Relaxed surfaces of ZnGeO3 (R-3)

Miller indices refer to the conventional cell with roughly a = 5.0 Å, c = 14.1 Å. A slab's termination, or an adsorbate's site, needn't be the most stable one. Unless it was free, the lattice is the bulk crystal's, which may come from another functional.

A (01-12) slab with OH added as an adsorbate (Ge4HO13Zn4, net moment 1 μB), relaxed in r2SCAN with the first 10 atoms held:
22
Lattice="4.9662 0 0 0 5.435 0 0 0 20.0232" pbc="T T F"
O 4.423 3.04 5.776
O 3.447 0.432 5.992
Zn 2.723 3.861 6.172
Ge 4.917 1.454 6.425
O 1.031 5.4 6.755
O 1.61 2.352 6.9
Ge 2.515 0.864 7.592
Zn 0.047 3.927 7.653
O 4.129 1.709 8.079
O 3.159 4.562 8.205
O 1.794 0.875 9.288
O 0.826 3.726 9.519
Zn 0.026 1.697 9.818
Ge 2.45 4.577 9.947
O 3.949 0.199 10.679
O 3.43 3.177 10.665
Zn 2.457 1.548 11.296
Ge 4.938 4.208 11.444
O 1.589 5.071 11.546
O 0.745 2.472 11.556
O 4.393 4.274 13.13
H 3.429 4.315 13.162

A (01-12) slab with OH added as an adsorbate (Ge4HO13Zn4, net moment 1 μB), relaxed in r2SCAN with the first 10 atoms held:
22
Lattice="4.9662 0 0 0 5.435 0 0 0 20.0232" pbc="T T F"
O 4.423 3.04 5.776
O 3.447 0.432 5.992
Zn 2.723 3.861 6.172
Ge 4.917 1.454 6.425
O 1.031 5.4 6.755
O 1.61 2.352 6.9
Ge 2.515 0.864 7.592
Zn 0.047 3.927 7.653
O 4.129 1.709 8.079
O 3.159 4.562 8.205
O 1.749 0.839 9.268
O 0.825 3.714 9.502
Zn 0.021 1.599 9.879
Ge 2.453 4.701 9.946
O 3.414 3.134 10.514
O 3.976 0.115 10.698
Ge 4.903 4.065 11.236
O 1.549 4.815 11.638
O 0.665 2.341 11.683
Zn 2.389 2.963 12.158
O 3.982 3.854 12.969
H 3.678 4.718 13.274

A (01-12) slab with OH added as an adsorbate (Ge4HO13Zn4, net moment 1 μB), relaxed in r2SCAN with the first 10 atoms held:
22
Lattice="4.9662 0 0 0 5.435 0 0 0 20.0232" pbc="T T F"
O 4.423 3.04 5.776
O 3.447 0.432 5.992
Zn 2.723 3.861 6.172
Ge 4.917 1.454 6.425
O 1.031 5.4 6.755
O 1.61 2.352 6.9
Ge 2.515 0.864 7.592
Zn 0.047 3.927 7.653
O 4.129 1.709 8.079
O 3.159 4.562 8.205
O 1.817 0.869 9.313
O 0.841 3.696 9.457
Zn 0.021 1.532 9.826
Ge 2.443 4.605 9.942
O 3.972 0.077 10.725
O 3.363 3.134 10.657
Ge 0.036 3.998 11.088
O 1.496 4.998 11.533
Zn 2.277 1.612 11.67
O 0.546 2.414 11.798
H 4.482 1.595 12.568
O 3.676 1.037 12.883

A (01-12) slab with OH added as an adsorbate (Ge4HO13Zn4, net moment 1 μB), relaxed in HSE06+D4 with the first 10 atoms held:
22
Lattice="4.9662 0 0 0 5.435 0 0 0 20.0232" pbc="T T F"
O 4.423 3.04 5.776
O 3.447 0.432 5.992
Zn 2.723 3.861 6.172
Ge 4.917 1.454 6.425
O 1.031 5.4 6.755
O 1.61 2.352 6.9
Ge 2.515 0.864 7.592
Zn 0.047 3.927 7.653
O 4.129 1.709 8.079
O 3.159 4.562 8.205
O 1.816 0.874 9.281
O 0.843 3.724 9.558
Zn 0.055 1.667 9.783
Ge 2.46 4.575 9.935
O 3.965 0.204 10.656
O 3.456 3.198 10.66
Zn 2.518 1.546 11.271
Ge 4.951 4.237 11.406
O 0.801 2.496 11.528
O 1.604 5.09 11.526
O 4.416 4.278 13.09
H 3.459 4.354 13.128
